Relaxed surfaces of Mg2CdZn2Se5 (Imm2)

Miller indices refer to the conventional cell with roughly a = 4.2 Å, b = 20.9 Å, c = 6.0 Å. A slab's termination, or an adsorbate's site, needn't be the most stable one. Unless it was free, the lattice is the bulk crystal's, which may come from another functional.

A (010) slab (2 Cd, 4 Mg, 10 Se and 4 Zn atoms), relaxed in r2SCAN+rVV10 with the first 8 atoms held:
20
Lattice="4.1163 0 0 0 5.8914 0 0 0 32.9224" pbc="T T F"
Mg 0 0.01 13.363
Se 2.058 4.395 13.441
Se 0 1.604 15.367
Zn 2.058 2.963 15.435
Cd 0 0.039 17.487
Se 2.058 4.29 17.487
Zn 2.058 2.963 19.539
Se 0 1.604 19.607
Se 0 1.16 7.004
Cd 2.058 2.525 7.692
Zn 0 0.009 9.129
Se 2.058 4.522 9.329
Se 0 1.411 11.202
Mg 2.058 2.931 11.346
Se 2.058 4.354 21.572
Mg 0 5.872 21.572
Se 0 1.433 23.695
Mg 2.058 2.947 23.769
Zn 0 5.483 25.23
Se 2.058 4.425 25.852

A (100) slab (5 Cd, 10 Mg, 25 Se and 10 Zn atoms), relaxed in r2SCAN+rVV10:
50
Lattice="5.8914 0 0 0 20.5945 0 0 0 22.6127" pbc="T T F"
Se 1.359 10.297 6.939
Se 1.473 6.313 7.032
Se 1.473 14.281 7.032
Se 1.623 2.14 7.07
Se 1.623 18.455 7.07
Cd 0.326 0 7.641
Mg 0.278 4.183 7.571
Mg 0.278 16.411 7.571
Zn 0.346 8.289 7.698
Zn 0.346 12.306 7.698
Cd 2.848 10.297 9.105
Se 4.158 0 9.221
Zn 2.811 2.071 9.185
Se 4.288 4.06 9.239
Mg 2.856 6.194 9.164
Mg 2.856 14.4 9.164
Se 4.288 16.535 9.239
Zn 2.811 18.524 9.185
Se 4.451 8.202 9.292
Se 4.451 12.392 9.292
Cd 5.781 0 11.306
Se 1.501 2.119 11.306
Mg 5.794 4.146 11.306
Se 1.395 6.257 11.306
Zn 5.847 8.266 11.306
Se 1.328 10.297 11.306
Zn 5.847 12.328 11.306
Se 1.395 14.338 11.306
Mg 5.794 16.448 11.306
Se 1.501 18.475 11.306
Se 4.451 8.202 13.321
Se 4.451 12.392 13.321
Se 4.158 0 13.392
Zn 2.811 2.071 13.428
Se 4.288 4.06 13.374
Mg 2.856 6.194 13.449
Mg 2.856 14.4 13.449
Se 4.288 16.535 13.374
Zn 2.811 18.524 13.428
Cd 2.848 10.297 13.507
Zn 0.346 8.289 14.915
Zn 0.346 12.306 14.915
Cd 0.326 0 14.971
Mg 0.278 4.183 15.041
Mg 0.278 16.411 15.041
Se 1.623 2.14 15.543
Se 1.623 18.455 15.543
Se 1.473 6.313 15.581
Se 1.473 14.281 15.581
Se 1.359 10.297 15.674

A (010) slab (2 Cd, 4 Mg, 10 Se and 4 Zn atoms), relaxed in r2SCAN+rVV10 with the first 9 atoms held:
20
Lattice="4.1163 0 0 0 5.8914 0 0 0 33.0484" pbc="T T F"
Cd 0 0.039 13.441
Se 2.058 4.29 13.441
Zn 2.058 2.963 15.493
Se 0 1.604 15.561
Se 2.058 4.395 17.487
Mg 0 0.01 17.566
Mg 2.058 2.956 19.614
Se 0 1.449 19.693
Se 2.058 4.549 21.619
Se 0 1.345 7.064
Mg 2.058 2.59 7.665
Mg 0 0.029 9.234
Se 2.058 4.416 9.415
Se 0 1.587 11.305
Zn 2.058 2.957 11.404
Zn 0 0.021 21.662
Se 0 1.385 23.697
Cd 2.058 3.039 23.826
Zn 0 5.515 25.321
Se 2.058 4.489 26.017

A (152) slab (5 Cd, 10 Mg, 25 Se and 10 Zn atoms), relaxed in r2SCAN+rVV10 with the first 10 atoms held:
50
Lattice="10.1235 0 0 3.307 11.9121 0 0 0 22.8754" pbc="T T F"
Se 7.518 0.052 11.332
Zn 6.746 2.369 11.43
Se 10.926 4.712 11.368
Mg 3.353 4.766 11.432
Mg 10.089 7.138 11.426
Se 7.538 7.22 11.441
Zn 6.705 9.529 11.438
Cd 3.329 11.896 11.449
Se 4.281 2.381 11.544
Se 4.24 9.424 11.483
Se 4.088 2.417 7.011
Se 7.486 7.066 7.09
Se 10.891 4.623 7.228
Se 4.073 9.579 7.168
Se 10.841 11.696 7.201
Mg 6.507 9.284 7.65
Mg 9.893 6.88 7.679
Cd 6.527 2.087 7.756
Zn 3.068 4.412 7.786
Zn 13.136 11.594 7.821
Se 0.758 1.273 9.27
Cd 3.405 1.254 9.276
Zn 10.108 3.611 9.293
Se 4.156 5.93 9.298
Mg 6.723 6.008 9.269
Mg 3.335 8.372 9.279
Zn 10.068 10.754 9.308
Se 10.91 8.432 9.388
Se 7.601 10.68 9.437
Se 7.647 3.624 9.507
Se 7.575 3.532 13.425
Se 7.508 10.803 13.379
Se 4.203 6.015 13.523
Se 11.042 8.257 13.512
Se 0.965 1.189 13.598
Zn 3.445 1.216 13.595
Mg 10.123 3.571 13.562
Mg 6.768 5.965 13.569
Zn 3.394 8.35 13.579
Cd 10.139 10.738 13.612
Zn 9.939 6.796 15.059
Cd 6.481 9.183 15.113
Zn 13.277 11.562 15.061
Mg 6.571 2.035 15.17
Mg 3.145 4.441 15.191
Se 4.14 2.201 15.7
Se 10.848 4.715 15.72
Se 7.668 6.99 15.73
Se 3.987 9.423 15.674
Se 11.041 11.836 15.813

A (110) slab (6 Cd, 12 Mg, 30 Se and 12 Zn atoms), relaxed in r2SCAN+rVV10 with the first 22 atoms held:
60
Lattice="10.9063 0 0 3.1825 11.3449 0 0 0 26.4895" pbc="T T F"
Se 10.95 1.65 11.227
Se 12.542 7.323 11.227
Zn 2.34 2.385 11.629
Zn 3.931 8.057 11.629
Se 3.836 0.479 12.02
Se 5.427 6.151 12.02
Mg 6.232 1.301 12.436
Mg 7.824 6.973 12.436
Se 9.286 4.908 12.829
Se 10.877 10.58 12.829
Cd 10.119 0.181 13.245
Cd 11.71 5.853 13.245
Se 2.383 3.785 13.66
Se 3.974 9.457 13.66
Mg 4.706 4.788 14.053
Mg 6.297 10.461 14.053
Se 6.325 2.84 14.47
Se 7.917 8.512 14.47
Zn 8.594 3.69 14.861
Zn 10.186 9.362 14.861
Se 10.173 1.868 15.263
Se 11.765 7.541 15.263
Se 0.8 1.451 6.813
Se 4.582 0.113 7.82
Se 6.215 5.804 7.822
Zn 2.772 1.651 7.941
Se 10.013 4.496 8.65
Zn 5.341 7.705 8.636
Mg 6.803 0.721 8.739
Se 11.676 10.252 8.677
Cd 10.64 0.398 8.825
Mg 8.491 6.425 8.795
Se 3.169 3.514 9.602
Cd 12.202 5.306 9.626
Se 4.61 9.507 9.766
Mg 5.474 4.531 9.984
Mg 7.08 10.318 9.957
Se 7.108 2.611 10.414
Se 8.684 8.323 10.423
Zn 11.035 9.252 10.75
Zn 9.405 3.492 10.796
Zn 1.535 2.739 15.732
Zn 3.154 8.301 15.701
Se 3.039 0.751 16.044
Se 4.683 6.328 16.101
Mg 5.448 1.479 16.5
Mg 7.073 7.263 16.537
Se 8.752 5.282 16.727
Se 10.085 10.766 16.88
Cd 12.629 11.295 16.867
Mg 3.805 4.611 17.744
Cd 11.34 6.332 17.663
Mg 5.559 10.318 17.699
Se 1.455 3.915 17.821
Zn 7.181 4.12 17.845
Se 3.213 9.493 17.821
Zn 9.443 8.984 18.546
Se 5.472 2.925 18.679
Se 7.093 8.625 18.656
Se 11.014 7.784 19.681
